Relaxed structures from a DFT study of GaMe3 adsorbed on bare Pt(111)

They can include metastable forms and reference structures, such as a clean host or a free molecule. Learned potentials proposed many of the starting structures, and made any amorphous part.

A slab (C3GaH9Pt64), relaxed in r2SCAN+rVV10 with the first 32 atoms held:
77
Lattice="11.1024 0 0 -5.5512 9.615 0 0 0 28" pbc="T T F"
Pt 0 1.603 5
Pt 2.776 1.603 5
Pt 5.551 1.603 5
Pt 8.327 1.603 5
Pt -1.388 4.006 5
Pt 1.388 4.006 5
Pt 4.163 4.006 5
Pt 6.939 4.006 5
Pt -2.776 6.41 5
Pt 0 6.41 5
Pt 2.776 6.41 5
Pt 5.551 6.41 5
Pt -4.163 8.814 5
Pt -1.388 8.814 5
Pt 1.388 8.814 5
Pt 4.163 8.814 5
Pt 1.388 0.801 7.266
Pt 4.163 0.801 7.266
Pt 6.939 0.801 7.266
Pt 9.715 0.801 7.266
Pt 0 3.205 7.266
Pt 2.776 3.205 7.266
Pt 5.551 3.205 7.266
Pt 8.327 3.205 7.266
Pt -1.388 5.609 7.266
Pt 1.388 5.609 7.266
Pt 4.163 5.609 7.266
Pt 6.939 5.609 7.266
Pt -2.776 8.012 7.266
Pt 0 8.012 7.266
Pt 2.776 8.012 7.266
Pt 5.551 8.012 7.266
Pt -1.382 2.403 9.495
Pt 6.934 2.403 9.495
Pt 8.327 4.802 9.486
Pt -1.381 7.191 9.503
Pt 1.388 7.189 9.497
Pt 4.163 7.189 9.498
Pt 6.933 7.191 9.503
Pt -5.542 9.609 9.491
Pt -2.775 9.614 9.498
Pt -0.009 9.609 9.491
Pt 2.776 9.602 9.499
Pt 1.397 2.42 9.555
Pt 4.155 2.42 9.555
Pt 0.049 4.79 9.553
Pt 5.503 4.79 9.553
Pt 2.776 4.75 9.675
Pt -0.009 1.544 11.758
Pt 2.776 1.535 11.796
Pt 5.56 1.545 11.758
Pt 8.327 1.59 11.771
Pt -1.406 4.004 11.758
Pt 6.959 4.004 11.758
Pt -2.775 6.392 11.794
Pt -0.016 6.405 11.8
Pt 5.568 6.406 11.8
Pt 2.776 6.508 11.756
Pt -4.156 8.781 11.791
Pt -1.394 8.781 11.791
Pt 1.373 8.816 11.778
Pt 4.179 8.816 11.778
Pt 1.327 3.922 12.145
Pt 4.226 3.924 12.146
Ga 2.773 5.267 13.756
H -0.016 2.651 14.062
H 5.581 2.669 14.064
C 0.765 3.415 14.1
C 4.792 3.425 14.102
H 1.614 2.993 14.641
H 3.947 2.994 14.643
H 0.359 4.287 14.614
H 5.188 4.302 14.616
C 2.768 5.624 15.659
H 1.868 6.19 15.901
H 3.642 6.23 15.899
H 2.79 4.705 16.243

A slab (C3GaH9Pt64), relaxed in r2SCAN+rVV10 with the first 32 atoms held:
77
Lattice="11.1024 0 0 -5.5512 9.615 0 0 0 28" pbc="T T F"
Pt 0 1.603 5
Pt 2.776 1.603 5
Pt 5.551 1.603 5
Pt 8.327 1.603 5
Pt -1.388 4.006 5
Pt 1.388 4.006 5
Pt 4.163 4.006 5
Pt 6.939 4.006 5
Pt -2.776 6.41 5
Pt 0 6.41 5
Pt 2.776 6.41 5
Pt 5.551 6.41 5
Pt -4.163 8.814 5
Pt -1.388 8.814 5
Pt 1.388 8.814 5
Pt 4.163 8.814 5
Pt 1.388 0.801 7.266
Pt 4.163 0.801 7.266
Pt 6.939 0.801 7.266
Pt 9.715 0.801 7.266
Pt 0 3.205 7.266
Pt 2.776 3.205 7.266
Pt 5.551 3.205 7.266
Pt 8.327 3.205 7.266
Pt -1.388 5.609 7.266
Pt 1.388 5.609 7.266
Pt 4.163 5.609 7.266
Pt 6.939 5.609 7.266
Pt -2.776 8.012 7.266
Pt 0 8.012 7.266
Pt 2.776 8.012 7.266
Pt 5.551 8.012 7.266
Pt 2.767 0.007 9.499
Pt 5.531 0.037 9.541
Pt 8.314 -0.001 9.503
Pt 1.39 2.392 9.498
Pt 9.692 2.397 9.503
Pt 0.001 4.8 9.489
Pt 2.797 4.771 9.541
Pt 8.313 4.799 9.482
Pt -1.394 7.216 9.489
Pt 1.381 7.207 9.488
Pt 4.157 7.2 9.503
Pt 6.922 7.195 9.503
Pt 5.542 9.61 9.501
Pt 6.898 2.385 9.575
Pt 5.514 4.781 9.575
Pt 4.186 2.417 9.661
Pt -0.029 1.583 11.785
Pt 2.723 1.571 11.798
Pt 8.324 1.578 11.8
Pt -1.393 4 11.774
Pt 1.323 3.99 11.762
Pt 7.01 4.047 11.762
Pt -2.784 6.408 11.774
Pt -0.018 6.399 11.784
Pt 2.743 6.417 11.76
Pt 5.529 6.419 11.8
Pt -4.195 8.798 11.785
Pt -1.434 8.766 11.763
Pt 1.378 8.782 11.759
Pt 4.144 8.803 11.787
Pt 5.51 1.488 12.15
Pt 4.044 4.027 12.15
Ga 5.933 3.426 13.759
C 5.38 0.767 14.112
C 3.354 4.276 14.113
H 2.308 4.59 14.076
H -0.41 9.316 14.076
H 6.334 0.884 14.629
H 4.574 1.271 14.649
H 3.925 5.052 14.624
H 3.398 3.328 14.654
C 6.245 3.605 15.661
H 7.197 3.13 15.901
H 6.31 4.666 15.904
H 5.45 3.145 16.246

A slab (C3GaH9Pt64), relaxed in r2SCAN+rVV10 with the first 32 atoms held:
77
Lattice="11.1024 0 0 -5.5512 9.615 0 0 0 28" pbc="T T F"
Pt 0 1.603 5
Pt 2.776 1.603 5
Pt 5.551 1.603 5
Pt 8.327 1.603 5
Pt -1.388 4.006 5
Pt 1.388 4.006 5
Pt 4.163 4.006 5
Pt 6.939 4.006 5
Pt -2.776 6.41 5
Pt 0 6.41 5
Pt 2.776 6.41 5
Pt 5.551 6.41 5
Pt -4.163 8.814 5
Pt -1.388 8.814 5
Pt 1.388 8.814 5
Pt 4.163 8.814 5
Pt 1.388 0.801 7.266
Pt 4.163 0.801 7.266
Pt 6.939 0.801 7.266
Pt 9.715 0.801 7.266
Pt 0 3.205 7.266
Pt 2.776 3.205 7.266
Pt 5.551 3.205 7.266
Pt 8.327 3.205 7.266
Pt -1.388 5.609 7.266
Pt 1.388 5.609 7.266
Pt 4.163 5.609 7.266
Pt 6.939 5.609 7.266
Pt -2.776 8.012 7.266
Pt 0 8.012 7.266
Pt 2.776 8.012 7.266
Pt 5.551 8.012 7.266
Pt -1.38 2.401 9.501
Pt 1.388 2.4 9.501
Pt 4.167 2.395 9.504
Pt 6.946 2.395 9.501
Pt -2.77 4.814 9.515
Pt 0.003 4.823 9.541
Pt 2.778 4.803 9.507
Pt 5.557 4.805 9.505
Pt -4.149 7.209 9.521
Pt 1.373 7.197 9.541
Pt 4.163 7.209 9.5
Pt -5.537 9.604 9.512
Pt -2.769 9.596 9.523
Pt -0.006 9.602 9.514
Pt 2.778 9.604 9.503
Pt -1.368 7.195 9.563
Pt 0.009 1.584 11.79
Pt 2.786 1.605 11.78
Pt 5.563 1.589 11.785
Pt 8.337 1.59 11.785
Pt -1.376 3.979 11.784
Pt 1.4 3.981 11.783
Pt 4.175 3.992 11.787
Pt 6.946 3.987 11.783
Pt -2.764 6.381 11.825
Pt 2.799 6.404 11.782
Pt 5.547 6.389 11.783
Pt -1.362 8.806 11.836
Pt 1.406 8.809 11.786
Pt 4.179 8.805 11.79
Pt -4.175 8.812 11.857
Pt 0.043 6.382 12.003
Ga -2.841 8.139 13.916
C 0.146 6.321 14.055
H 1.114 5.909 14.342
H 7.795 5.561 14.418
H -0.661 5.684 14.416
H 0.047 7.339 14.436
H 2.816 0.967 14.699
H 4.41 0.223 14.864
C -3.419 6.523 14.918
C 3.34 0.058 15
H 6.622 6.668 15.136
H -2.85 6.517 15.851
H -2.418 9.454 16.05

A slab (C3GaH9Pt64), relaxed in r2SCAN+rVV10 with the first 32 atoms held:
77
Lattice="11.1024 0 0 -5.5512 9.615 0 0 0 28" pbc="T T F"
Pt 0 1.603 5
Pt 2.776 1.603 5
Pt 5.551 1.603 5
Pt 8.327 1.603 5
Pt -1.388 4.006 5
Pt 1.388 4.006 5
Pt 4.163 4.006 5
Pt 6.939 4.006 5
Pt -2.776 6.41 5
Pt 0 6.41 5
Pt 2.776 6.41 5
Pt 5.551 6.41 5
Pt -4.163 8.814 5
Pt -1.388 8.814 5
Pt 1.388 8.814 5
Pt 4.163 8.814 5
Pt 1.388 0.801 7.266
Pt 4.163 0.801 7.266
Pt 6.939 0.801 7.266
Pt 9.715 0.801 7.266
Pt 0 3.205 7.266
Pt 2.776 3.205 7.266
Pt 5.551 3.205 7.266
Pt 8.327 3.205 7.266
Pt -1.388 5.609 7.266
Pt 1.388 5.609 7.266
Pt 4.163 5.609 7.266
Pt 6.939 5.609 7.266
Pt -2.776 8.012 7.266
Pt 0 8.012 7.266
Pt 2.776 8.012 7.266
Pt 5.551 8.012 7.266
Pt 0.01 0.005 9.504
Pt 2.786 0.012 9.508
Pt 5.557 0.003 9.505
Pt 8.331 -0.001 9.505
Pt -1.376 2.414 9.503
Pt 1.398 2.417 9.525
Pt 4.166 2.411 9.528
Pt 6.947 2.407 9.507
Pt -2.765 4.815 9.501
Pt 0.016 4.828 9.541
Pt 2.783 4.81 9.528
Pt 5.547 4.808 9.516
Pt -4.147 7.217 9.5
Pt -1.362 7.207 9.539
Pt 1.377 7.205 9.54
Pt 4.165 7.216 9.505
Pt 0.005 1.604 11.785
Pt 2.796 1.59 11.849
Pt 5.589 1.602 11.79
Pt 8.348 1.613 11.789
Pt -1.366 4.014 11.781
Pt 1.391 4.024 11.84
Pt 4.205 4.031 11.833
Pt 6.974 4.017 11.782
Pt -2.763 6.425 11.784
Pt 2.801 6.447 11.788
Pt 5.577 6.436 11.783
Pt -4.142 8.828 11.79
Pt -1.377 8.831 11.784
Pt 1.41 8.829 11.787
Pt 4.185 8.829 11.791
Pt 0.017 6.421 11.99
Ga 2.672 3.146 13.878
C 0.004 6.432 14.045
H 5.05 4.468 14.226
H -0.227 5.423 14.389
H 0.99 6.745 14.388
H -0.761 7.136 14.374
H 0.381 2.215 14.63
C 4.218 4.039 14.786
C 1.339 2.39 15.12
H 4.615 3.26 15.443
H 3.758 4.832 15.38
H 1.725 1.437 15.489
H 1.207 3.074 15.961

A slab (C3GaH9Pt64), relaxed in r2SCAN+rVV10 with the first 32 atoms held:
77
Lattice="11.1024 0 0 -5.5512 9.615 0 0 0 28" pbc="T T F"
Pt 0 1.603 5
Pt 2.776 1.603 5
Pt 5.551 1.603 5
Pt 8.327 1.603 5
Pt -1.388 4.006 5
Pt 1.388 4.006 5
Pt 4.163 4.006 5
Pt 6.939 4.006 5
Pt -2.776 6.41 5
Pt 0 6.41 5
Pt 2.776 6.41 5
Pt 5.551 6.41 5
Pt -4.163 8.814 5
Pt -1.388 8.814 5
Pt 1.388 8.814 5
Pt 4.163 8.814 5
Pt 1.388 0.801 7.266
Pt 4.163 0.801 7.266
Pt 6.939 0.801 7.266
Pt 9.715 0.801 7.266
Pt 0 3.205 7.266
Pt 2.776 3.205 7.266
Pt 5.551 3.205 7.266
Pt 8.327 3.205 7.266
Pt -1.388 5.609 7.266
Pt 1.388 5.609 7.266
Pt 4.163 5.609 7.266
Pt 6.939 5.609 7.266
Pt -2.776 8.012 7.266
Pt 0 8.012 7.266
Pt 2.776 8.012 7.266
Pt 5.551 8.012 7.266
Pt 1.387 2.418 9.537
Pt 4.164 2.395 9.507
Pt 6.938 2.397 9.507
Pt 9.713 2.395 9.507
Pt -2.77 4.8 9.504
Pt 5.544 4.8 9.504
Pt -1.376 7.195 9.51
Pt 1.387 7.207 9.534
Pt 4.15 7.195 9.51
Pt 6.938 7.206 9.501
Pt -2.776 9.611 9.498
Pt 0.006 9.603 9.515
Pt 2.768 9.603 9.515
Pt 5.55 9.611 9.498
Pt 0.019 4.795 9.552
Pt 2.755 4.794 9.551
Pt -0.004 1.578 11.783
Pt 2.776 1.578 11.783
Pt 5.55 1.586 11.791
Pt 8.325 1.586 11.791
Pt -1.402 3.99 11.788
Pt 4.173 3.991 11.788
Pt 6.937 3.989 11.786
Pt -2.783 6.395 11.782
Pt -0.015 6.385 11.828
Pt 2.787 6.384 11.83
Pt 5.554 6.395 11.783
Pt -4.165 8.794 11.787
Pt -1.396 8.81 11.776
Pt 4.168 8.809 11.775
Pt 1.386 8.821 11.868
Pt 1.387 3.961 12.003
Ga 1.415 7.304 13.92
C 1.385 3.852 14.055
H 1.394 2.801 14.347
H 0.48 4.337 14.423
H 2.281 4.352 14.427
H -1.062 6.59 14.496
H 3.845 6.61 14.605
C -0.28 7.199 14.949
H 3.53 8.322 14.899
C 3.101 7.32 14.967
H -0.659 8.22 15.041
H -0.034 6.807 15.939
H 2.85 7.092 16.006

A slab (C3GaH9Pt64), relaxed in r2SCAN+rVV10 with the first 32 atoms held:
77
Lattice="11.1024 0 0 -5.5512 9.615 0 0 0 28" pbc="T T F"
Pt 0 1.603 5
Pt 2.776 1.603 5
Pt 5.551 1.603 5
Pt 8.327 1.603 5
Pt -1.388 4.006 5
Pt 1.388 4.006 5
Pt 4.163 4.006 5
Pt 6.939 4.006 5
Pt -2.776 6.41 5
Pt 0 6.41 5
Pt 2.776 6.41 5
Pt 5.551 6.41 5
Pt -4.163 8.814 5
Pt -1.388 8.814 5
Pt 1.388 8.814 5
Pt 4.163 8.814 5
Pt 1.388 0.801 7.266
Pt 4.163 0.801 7.266
Pt 6.939 0.801 7.266
Pt 9.715 0.801 7.266
Pt 0 3.205 7.266
Pt 2.776 3.205 7.266
Pt 5.551 3.205 7.266
Pt 8.327 3.205 7.266
Pt -1.388 5.609 7.266
Pt 1.388 5.609 7.266
Pt 4.163 5.609 7.266
Pt 6.939 5.609 7.266
Pt -2.776 8.012 7.266
Pt 0 8.012 7.266
Pt 2.776 8.012 7.266
Pt 5.551 8.012 7.266
Pt 5.545 0.003 9.505
Pt 8.317 0.012 9.508
Pt 11.093 0.005 9.504
Pt 1.376 2.414 9.503
Pt 4.156 2.407 9.507
Pt 6.936 2.411 9.527
Pt 9.705 2.417 9.525
Pt -0.016 4.828 9.541
Pt 2.766 4.815 9.501
Pt 5.555 4.808 9.515
Pt 8.319 4.81 9.527
Pt -4.165 7.216 9.505
Pt -1.376 7.204 9.541
Pt 1.362 7.207 9.539
Pt 4.148 7.218 9.5
Pt -2.78 9.614 9.505
Pt -0.005 1.604 11.785
Pt 2.755 1.613 11.789
Pt 5.515 1.602 11.79
Pt 8.306 1.591 11.849
Pt -1.391 4.024 11.84
Pt 1.366 4.014 11.781
Pt 4.129 4.017 11.782
Pt 6.898 4.03 11.83
Pt -2.8 6.447 11.788
Pt 2.763 6.425 11.784
Pt 5.526 6.435 11.783
Pt -4.185 8.829 11.791
Pt -1.41 8.828 11.787
Pt 1.378 8.831 11.783
Pt 4.143 8.828 11.79
Pt -0.016 6.42 11.99
Ga 8.434 3.146 13.882
C -0.003 6.431 14.046
H 6.054 4.448 14.236
H 0.235 5.423 14.39
H -0.991 6.737 14.389
H 0.757 7.14 14.375
H -0.341 2.312 14.633
C 6.891 4.031 14.798
C -1.32 2.387 15.107
H 9.455 1.384 15.391
H 7.347 4.833 15.384
H 6.503 3.255 15.464
H -1.255 3.011 16

A slab (C3GaH9Pt64), relaxed in r2SCAN+rVV10 with the first 32 atoms held:
77
Lattice="11.1024 0 0 -5.5512 9.615 0 0 0 28" pbc="T T F"
Pt 0 1.603 5
Pt 2.776 1.603 5
Pt 5.551 1.603 5
Pt 8.327 1.603 5
Pt -1.388 4.006 5
Pt 1.388 4.006 5
Pt 4.163 4.006 5
Pt 6.939 4.006 5
Pt -2.776 6.41 5
Pt 0 6.41 5
Pt 2.776 6.41 5
Pt 5.551 6.41 5
Pt -4.163 8.814 5
Pt -1.388 8.814 5
Pt 1.388 8.814 5
Pt 4.163 8.814 5
Pt 1.388 0.801 7.266
Pt 4.163 0.801 7.266
Pt 6.939 0.801 7.266
Pt 9.715 0.801 7.266
Pt 0 3.205 7.266
Pt 2.776 3.205 7.266
Pt 5.551 3.205 7.266
Pt 8.327 3.205 7.266
Pt -1.388 5.609 7.266
Pt 1.388 5.609 7.266
Pt 4.163 5.609 7.266
Pt 6.939 5.609 7.266
Pt -2.776 8.012 7.266
Pt 0 8.012 7.266
Pt 2.776 8.012 7.266
Pt 5.551 8.012 7.266
Pt 0.005 0.001 9.498
Pt 8.325 0.006 9.495
Pt -1.39 2.426 9.537
Pt 1.39 2.399 9.502
Pt 4.166 2.406 9.505
Pt 6.939 2.416 9.512
Pt -0.022 4.803 9.535
Pt 2.775 4.807 9.5
Pt 5.568 4.81 9.528
Pt -1.399 7.222 9.546
Pt 1.385 7.206 9.498
Pt 4.177 7.206 9.509
Pt 6.945 7.198 9.529
Pt -2.759 9.599 9.54
Pt -0.017 9.604 9.533
Pt -2.758 4.804 9.57
Pt -0.001 1.591 11.779
Pt 2.772 1.606 11.783
Pt 5.558 1.603 11.779
Pt 8.325 1.592 11.785
Pt 1.4 4.011 11.777
Pt 4.147 3.996 11.79
Pt 0.008 6.412 11.777
Pt 2.771 6.415 11.783
Pt -4.17 8.836 11.787
Pt 1.394 8.815 11.779
Pt 4.157 8.815 11.784
Pt 6.937 3.967 11.863
Pt -2.749 6.423 11.855
Pt 5.504 6.436 11.852
Pt -1.351 3.984 12.008
Pt -1.384 8.818 11.987
Ga 6.891 5.626 13.693
C -1.36 8.845 14.042
C -1.208 3.903 14.057
H -0.262 3.434 14.326
H 4.879 0.011 14.365
H 9.06 3.309 14.432
H -1.244 4.922 14.446
H -1.024 7.869 14.393
H -2.372 9.056 14.39
C 6.936 5.657 15.63
H 7.281 4.694 16.005
H 5.933 5.859 16.004
H -3.488 6.443 15.961

A slab (C3GaH9Pt64), relaxed in r2SCAN+rVV10 with the first 32 atoms held:
77
Lattice="11.1024 0 0 -5.5512 9.615 0 0 0 28" pbc="T T F"
Pt 0 1.603 5
Pt 2.776 1.603 5
Pt 5.551 1.603 5
Pt 8.327 1.603 5
Pt -1.388 4.006 5
Pt 1.388 4.006 5
Pt 4.163 4.006 5
Pt 6.939 4.006 5
Pt -2.776 6.41 5
Pt 0 6.41 5
Pt 2.776 6.41 5
Pt 5.551 6.41 5
Pt -4.163 8.814 5
Pt -1.388 8.814 5
Pt 1.388 8.814 5
Pt 4.163 8.814 5
Pt 1.388 0.801 7.266
Pt 4.163 0.801 7.266
Pt 6.939 0.801 7.266
Pt 9.715 0.801 7.266
Pt 0 3.205 7.266
Pt 2.776 3.205 7.266
Pt 5.551 3.205 7.266
Pt 8.327 3.205 7.266
Pt -1.388 5.609 7.266
Pt 1.388 5.609 7.266
Pt 4.163 5.609 7.266
Pt 6.939 5.609 7.266
Pt -2.776 8.012 7.266
Pt 0 8.012 7.266
Pt 2.776 8.012 7.266
Pt 5.551 8.012 7.266
Pt 0.001 0.003 9.501
Pt 5.551 0 9.501
Pt 8.327 0.019 9.525
Pt 1.376 2.41 9.499
Pt 4.168 2.404 9.5
Pt -2.772 4.806 9.544
Pt 2.773 4.805 9.501
Pt 5.564 4.8 9.513
Pt -4.15 7.203 9.513
Pt 1.371 7.202 9.525
Pt 4.162 7.212 9.494
Pt -2.774 9.611 9.5
Pt 6.963 2.401 9.553
Pt 9.697 2.409 9.555
Pt -0.014 4.82 9.555
Pt -1.373 7.191 9.553
Pt 0.007 1.601 11.786
Pt 2.771 1.605 11.783
Pt 5.536 1.599 11.782
Pt 1.392 4.001 11.786
Pt 4.15 4.007 11.786
Pt 6.886 3.985 11.848
Pt 2.785 6.409 11.777
Pt 5.536 6.418 11.784
Pt -2.784 6.466 11.849
Pt -4.171 8.825 11.787
Pt -1.393 8.828 11.782
Pt 1.39 8.812 11.765
Pt 4.169 8.806 11.777
Pt -1.357 3.988 11.865
Pt 8.324 1.571 12.001
Pt 0.025 6.427 12.001
Ga 8.273 4.838 13.682
C 8.328 1.39 14.049
C 0.183 6.516 14.05
H 8.333 0.331 14.309
H 1.115 7.019 14.31
H 7.426 1.867 14.436
H 9.228 1.872 14.433
H 0.188 5.497 14.437
H -0.668 7.081 14.432
C 8.29 4.826 15.622
H -1.955 4.257 15.979
H 7.37 4.366 15.983
H -2.749 5.851 15.986

A slab (C3GaH9Pt64), relaxed in rev-vdW-DF2 with the first 32 atoms held:
77
Lattice="11.1835 0 0 -5.5917 9.6852 0 0 0 28.2044" pbc="T T F"
Pt 0 1.615 5.037
Pt 2.796 1.615 5.037
Pt 5.591 1.615 5.037
Pt 8.388 1.615 5.037
Pt -1.398 4.035 5.037
Pt 1.398 4.035 5.037
Pt 4.193 4.035 5.037
Pt 6.99 4.035 5.037
Pt -2.796 6.457 5.037
Pt 0 6.457 5.037
Pt 2.796 6.457 5.037
Pt 5.592 6.457 5.037
Pt -4.193 8.878 5.037
Pt -1.398 8.878 5.037
Pt 1.398 8.878 5.037
Pt 4.193 8.878 5.037
Pt 1.398 0.807 7.319
Pt 4.193 0.807 7.319
Pt 6.99 0.807 7.319
Pt 9.786 0.807 7.319
Pt 0 3.228 7.319
Pt 2.796 3.228 7.319
Pt 5.592 3.228 7.319
Pt 8.388 3.228 7.319
Pt -1.398 5.65 7.319
Pt 1.398 5.65 7.319
Pt 4.193 5.65 7.319
Pt 6.99 5.65 7.319
Pt -2.796 8.07 7.319
Pt 0 8.07 7.319
Pt 2.796 8.07 7.319
Pt 5.592 8.07 7.319
Pt 0.004 0 9.568
Pt 8.386 0.006 9.566
Pt -1.4 2.443 9.605
Pt 1.4 2.417 9.57
Pt 4.197 2.423 9.574
Pt 6.991 2.432 9.581
Pt -2.778 4.838 9.636
Pt -0.021 4.837 9.602
Pt 2.796 4.843 9.57
Pt 5.607 4.845 9.595
Pt -4.188 7.252 9.595
Pt -1.407 7.275 9.613
Pt 1.395 7.26 9.568
Pt 4.204 7.26 9.577
Pt -2.779 9.67 9.608
Pt -0.016 9.675 9.602
Pt 0.001 1.603 11.861
Pt 2.794 1.618 11.866
Pt 5.599 1.616 11.863
Pt 8.387 1.604 11.869
Pt 1.412 4.039 11.859
Pt 4.179 4.026 11.875
Pt 6.989 3.997 11.941
Pt -2.769 6.469 11.931
Pt 0.01 6.458 11.859
Pt 2.791 6.462 11.868
Pt 5.543 6.484 11.924
Pt -4.2 8.899 11.87
Pt 1.405 8.88 11.863
Pt 4.187 8.881 11.869
Pt -1.36 4.013 12.087
Pt -1.393 8.883 12.068
Ga 6.932 5.673 13.794
C -1.367 8.904 14.139
C -1.207 3.935 14.153
H -0.256 3.456 14.418
H 4.89 0.029 14.464
H 9.133 3.343 14.534
H -1.232 4.963 14.541
H -0.991 7.932 14.486
H -2.393 9.081 14.49
C 6.966 5.719 15.75
H 7.336 4.758 16.129
H 5.947 5.9 16.115
H -3.553 6.53 16.076

A slab (C3GaH9Pt64), relaxed in vdW-DF2 with the first 32 atoms held:
77
Lattice="11.6431 0 0 -5.8215 10.0832 0 0 0 29.3636" pbc="T T F"
Pt 0 1.681 5.243
Pt 2.911 1.681 5.243
Pt 5.821 1.681 5.243
Pt 8.732 1.681 5.243
Pt -1.456 4.201 5.243
Pt 1.456 4.201 5.243
Pt 4.366 4.201 5.243
Pt 7.277 4.201 5.243
Pt -2.911 6.722 5.243
Pt 0 6.722 5.243
Pt 2.911 6.722 5.243
Pt 5.821 6.722 5.243
Pt -4.366 9.243 5.243
Pt -1.456 9.243 5.243
Pt 1.456 9.243 5.243
Pt 4.366 9.243 5.243
Pt 1.456 0.84 7.62
Pt 4.366 0.84 7.62
Pt 7.277 0.84 7.62
Pt 10.188 0.84 7.62
Pt 0 3.361 7.62
Pt 2.911 3.361 7.62
Pt 5.821 3.361 7.62
Pt 8.732 3.361 7.62
Pt -1.456 5.882 7.62
Pt 1.456 5.882 7.62
Pt 4.366 5.882 7.62
Pt 7.277 5.882 7.62
Pt -2.911 8.402 7.62
Pt 0 8.402 7.62
Pt 2.911 8.402 7.62
Pt 5.821 8.402 7.62
Pt 0.008 0 9.952
Pt 8.728 0.012 9.953
Pt 1.457 2.515 9.958
Pt 4.372 2.522 9.961
Pt 7.279 2.539 9.975
Pt -1.462 2.558 10.008
Pt -0.037 5.037 10.004
Pt 2.91 5.042 9.955
Pt 5.851 5.046 9.994
Pt -4.353 7.541 9.997
Pt -1.47 7.579 10.021
Pt 1.448 7.555 9.956
Pt 4.384 7.555 9.967
Pt -2.885 10.058 10.011
Pt -0.027 10.066 10.004
Pt -2.887 5.041 10.054
Pt -0.003 1.66 12.347
Pt 1.476 4.211 12.345
Pt 2.908 1.685 12.355
Pt 5.834 1.683 12.356
Pt 8.731 1.668 12.368
Pt 4.348 4.187 12.36
Pt 0.01 6.725 12.355
Pt 2.904 6.731 12.36
Pt 5.752 6.76 12.449
Pt 1.462 9.248 12.354
Pt 4.355 9.245 12.36
Pt -4.374 9.272 12.359
Pt 7.28 4.149 12.474
Pt -2.869 6.734 12.461
Pt -1.391 4.161 12.686
Pt -1.451 9.25 12.666
Ga 7.204 5.919 14.329
C -1.238 4.08 14.789
C -1.427 9.281 14.775
H -0.331 3.536 15.044
H -1.123 8.294 15.121
H -2.432 9.528 15.114
H -0.711 10.04 15.086
H 9.525 3.561 15.166
H -1.189 5.104 15.159
C 7.243 5.953 16.331
H 6.407 5.364 16.706
H 8.187 5.531 16.676
H 7.15 6.988 16.659
